Relaxed structures from a DFT study of (3-aminopropyl)triethoxysilane adsorbed on bare Cu(111)

They can include metastable forms and reference structures, such as a clean host or a free molecule. Learned potentials proposed many of the starting structures, and made any amorphous part.

A slab (C9Cu108H23NO3Si), relaxed in rev-vdW-DF2 with the first 54 atoms held:
145
Lattice="13.2553 0 0 -6.6277 11.4794 0 0 0 30.399" pbc="T T F"
Cu 2.946 0 5.066
Cu 7.364 0 5.066
Cu 11.783 0 5.066
Cu 0.737 1.276 5.066
Cu 5.155 1.276 5.066
Cu 9.574 1.276 5.066
Cu -1.473 2.551 5.066
Cu 2.946 2.551 5.066
Cu 7.364 2.551 5.066
Cu 0.737 3.826 5.066
Cu 5.155 3.826 5.066
Cu 9.574 3.826 5.066
Cu -1.473 5.102 5.066
Cu 2.946 5.102 5.066
Cu 7.364 5.102 5.066
Cu -3.682 6.378 5.066
Cu 0.737 6.378 5.066
Cu 5.155 6.378 5.066
Cu -1.473 7.654 5.066
Cu 2.946 7.654 5.066
Cu 7.364 7.654 5.066
Cu -3.682 8.928 5.066
Cu 0.737 8.928 5.066
Cu 5.155 8.928 5.066
Cu -5.891 10.204 5.066
Cu -1.473 10.204 5.066
Cu 2.946 10.204 5.066
Cu 1.473 0 7.15
Cu 5.891 0 7.15
Cu 10.309 0 7.15
Cu -0.737 1.276 7.15
Cu 3.682 1.276 7.15
Cu 8.1 1.276 7.15
Cu 1.473 2.551 7.15
Cu 5.891 2.551 7.15
Cu 10.309 2.551 7.15
Cu -0.737 3.826 7.15
Cu 3.682 3.826 7.15
Cu 8.1 3.826 7.15
Cu -2.946 5.102 7.15
Cu 1.473 5.102 7.15
Cu 5.891 5.102 7.15
Cu -0.737 6.378 7.15
Cu 3.682 6.378 7.15
Cu 8.1 6.378 7.15
Cu -2.946 7.654 7.15
Cu 1.473 7.654 7.15
Cu 5.891 7.654 7.15
Cu -5.155 8.928 7.15
Cu -0.737 8.928 7.15
Cu 3.682 8.928 7.15
Cu -2.946 10.204 7.15
Cu 1.473 10.204 7.15
Cu 5.891 10.204 7.15
Cu 2.198 1.261 9.206
Cu 6.619 1.256 9.213
Cu 11.037 1.257 9.219
Cu -0.01 2.533 9.218
Cu 4.407 2.536 9.22
Cu 8.829 2.532 9.216
Cu 2.196 3.812 9.216
Cu 6.612 3.808 9.225
Cu 11.038 3.808 9.218
Cu -0.012 5.085 9.218
Cu 4.409 5.081 9.225
Cu 8.828 5.081 9.214
Cu -2.223 6.357 9.207
Cu 2.199 6.361 9.217
Cu 6.618 6.362 9.212
Cu -0.01 7.636 9.211
Cu 4.407 7.638 9.214
Cu 8.828 7.629 9.207
Cu 2.2 8.916 9.21
Cu 6.617 8.91 9.217
Cu -4.431 10.183 9.209
Cu 4.41 10.187 9.219
Cu 2.202 11.46 9.211
Cu 6.618 11.462 9.219
Cu -2.209 8.928 9.252
Cu -0.032 10.185 9.256
Cu -2.209 11.44 9.254
Cu 0.712 1.253 11.291
Cu 5.147 1.268 11.26
Cu 9.566 1.25 11.291
Cu 2.921 2.525 11.277
Cu 7.359 2.528 11.28
Cu 11.766 2.525 11.289
Cu 0.719 3.8 11.29
Cu 5.138 3.806 11.323
Cu 9.56 3.801 11.285
Cu -1.489 5.068 11.293
Cu 2.927 5.073 11.285
Cu 7.354 5.085 11.269
Cu 0.721 6.346 11.288
Cu 5.14 6.357 11.274
Cu 9.56 6.35 11.289
Cu -1.484 7.594 11.258
Cu 2.935 7.625 11.283
Cu 7.344 7.625 11.289
Cu -3.725 8.888 11.256
Cu 0.744 8.883 11.268
Cu 5.14 8.903 11.289
Cu 2.934 10.176 11.288
Cu 7.34 10.176 11.29
Cu -3.732 11.461 11.25
Cu 0.746 11.465 11.271
Cu 5.139 11.452 11.291
Cu -1.484 10.179 11.473
H 5.216 1.149 13.57
N -1.547 10.018 13.587
H 6.873 5.341 13.689
H -1.809 9.036 13.731
H 3.016 5.088 13.813
H -3.406 10.987 13.752
H -0.591 10.115 13.949
H 8.154 3.217 14.079
H 3.02 2.046 14.155
H 2.843 7.561 14.191
O 5.573 3.895 14.345
C -2.47 10.915 14.336
C 4.766 0.815 14.529
C 6.71 4.735 14.602
H 4.434 6.946 14.698
C 2.825 5.496 14.829
C 7.943 3.908 14.912
C 3.356 6.913 14.922
C 3.735 1.857 14.978
H 8.82 4.561 15.041
H 1.734 5.47 14.987
H 5.603 0.75 15.248
H -2.727 10.476 15.316
H 6.489 5.448 15.419
Si 4.505 3.457 15.531
H 3.136 1.475 15.825
H 7.801 3.315 15.828
O 3.427 4.663 15.829
H 3.192 7.323 15.93
O 5.25 3.161 16.965
H 5.009 5.042 17.831
H 6.667 4.376 17.856
C 5.599 4.12 17.97
C 5.343 3.527 19.342
H 5.916 2.599 19.474
H 4.276 3.299 19.47
H 5.645 4.237 20.127

A slab (C9Cu108H23NO3Si), relaxed in vdW-DF2 with the first 54 atoms held:
145
Lattice="13.7917 0 0 -6.8958 11.9439 0 0 0 31.629" pbc="T T F"
Cu 3.065 0 5.271
Cu 7.662 0 5.271
Cu 12.259 0 5.271
Cu 0.766 1.327 5.271
Cu 5.363 1.327 5.271
Cu 9.961 1.327 5.271
Cu -1.533 2.655 5.271
Cu 3.065 2.655 5.271
Cu 7.662 2.655 5.271
Cu 0.767 3.981 5.271
Cu 5.363 3.981 5.271
Cu 9.961 3.981 5.271
Cu -1.533 5.308 5.271
Cu 3.065 5.308 5.271
Cu 7.662 5.308 5.271
Cu -3.831 6.636 5.271
Cu 0.766 6.636 5.271
Cu 5.363 6.636 5.271
Cu -1.533 7.963 5.271
Cu 3.065 7.963 5.271
Cu 7.662 7.963 5.271
Cu -3.831 9.289 5.271
Cu 0.767 9.289 5.271
Cu 5.363 9.289 5.271
Cu -6.13 10.617 5.271
Cu -1.533 10.617 5.271
Cu 3.065 10.617 5.271
Cu 1.533 0 7.439
Cu 6.13 0 7.439
Cu 10.726 0 7.439
Cu -0.766 1.327 7.439
Cu 3.831 1.327 7.439
Cu 8.428 1.327 7.439
Cu 1.533 2.655 7.439
Cu 6.13 2.655 7.439
Cu 10.726 2.655 7.439
Cu -0.766 3.981 7.439
Cu 3.831 3.981 7.439
Cu 8.428 3.981 7.439
Cu -3.065 5.308 7.439
Cu 1.533 5.308 7.439
Cu 6.13 5.308 7.439
Cu -0.767 6.636 7.439
Cu 3.831 6.636 7.439
Cu 8.428 6.636 7.439
Cu -3.065 7.963 7.439
Cu 1.533 7.963 7.439
Cu 6.13 7.963 7.439
Cu -5.363 9.289 7.439
Cu -0.767 9.289 7.439
Cu 3.831 9.289 7.439
Cu -3.065 10.617 7.439
Cu 1.533 10.617 7.439
Cu 6.13 10.617 7.439
Cu 2.283 1.304 9.574
Cu 6.883 1.295 9.578
Cu 11.48 1.299 9.589
Cu -0.015 2.627 9.589
Cu 4.578 2.629 9.582
Cu 9.183 2.624 9.585
Cu 2.28 3.956 9.586
Cu 6.877 3.951 9.59
Cu 11.481 3.953 9.588
Cu -0.016 5.282 9.59
Cu 4.581 5.279 9.59
Cu 9.181 5.278 9.585
Cu -2.317 6.606 9.577
Cu 2.282 6.609 9.588
Cu 6.88 6.61 9.582
Cu -0.015 7.935 9.582
Cu 4.579 7.937 9.586
Cu 9.18 7.928 9.576
Cu -2.301 9.282 9.636
Cu 2.284 9.267 9.579
Cu 6.88 9.261 9.588
Cu -4.614 10.585 9.577
Cu -0.043 10.586 9.639
Cu 4.583 10.589 9.59
Cu -2.302 11.888 9.632
Cu 2.286 11.912 9.58
Cu 6.881 11.917 9.589
Cu 5.35 1.314 11.705
Cu 3.037 2.613 11.742
Cu 7.651 2.616 11.735
Cu 9.941 3.94 11.744
Cu 3.041 5.262 11.746
Cu 7.644 5.275 11.729
Cu 5.341 6.597 11.737
Cu -1.549 7.883 11.718
Cu 3.048 7.916 11.747
Cu -3.889 9.232 11.714
Cu 0.77 9.225 11.729
Cu -3.894 11.914 11.704
Cu 0.774 11.917 11.727
Cu 0.734 1.291 11.752
Cu 9.948 1.287 11.751
Cu 12.236 2.613 11.751
Cu 0.744 3.94 11.754
Cu 5.34 3.948 11.764
Cu -1.555 5.257 11.755
Cu 0.748 6.587 11.755
Cu 9.94 6.593 11.75
Cu 7.631 7.917 11.752
Cu 5.34 9.248 11.751
Cu 3.045 10.572 11.751
Cu 7.629 10.574 11.752
Cu 5.34 11.9 11.752
Cu -1.55 10.586 11.98
N -1.626 10.438 14.207
H 5.562 1.126 14.275
H -1.949 9.481 14.348
H 7.379 5.284 14.382
H -3.414 11.537 14.408
H 3.401 5.091 14.584
H -0.67 10.469 14.566
H 8.645 3.142 14.76
H 3.417 2.129 14.921
H 3.342 7.59 14.876
C -2.497 11.393 14.987
O 6.068 3.868 15.094
C 5.105 0.793 15.215
C 7.247 4.704 15.301
H 4.931 6.938 15.3
C 8.483 3.847 15.579
C 3.288 5.545 15.577
C 3.877 6.954 15.588
C 4.135 1.891 15.718
H 9.369 4.483 15.662
H 2.221 5.565 15.816
H 5.927 0.649 15.927
H -2.777 10.951 15.949
H 7.068 5.415 16.116
Si 4.982 3.466 16.288
H 8.365 3.283 16.507
H 3.543 1.519 16.563
O 3.931 4.714 16.59
H 3.791 7.395 16.584
O 5.73 3.145 17.728
H 5.979 5.11 18.428
C 5.999 4.084 18.808
H 7.01 3.868 19.162
H 3.976 4.153 19.576
C 4.979 3.916 19.934
H 4.987 2.889 20.304
H 5.221 4.586 20.763
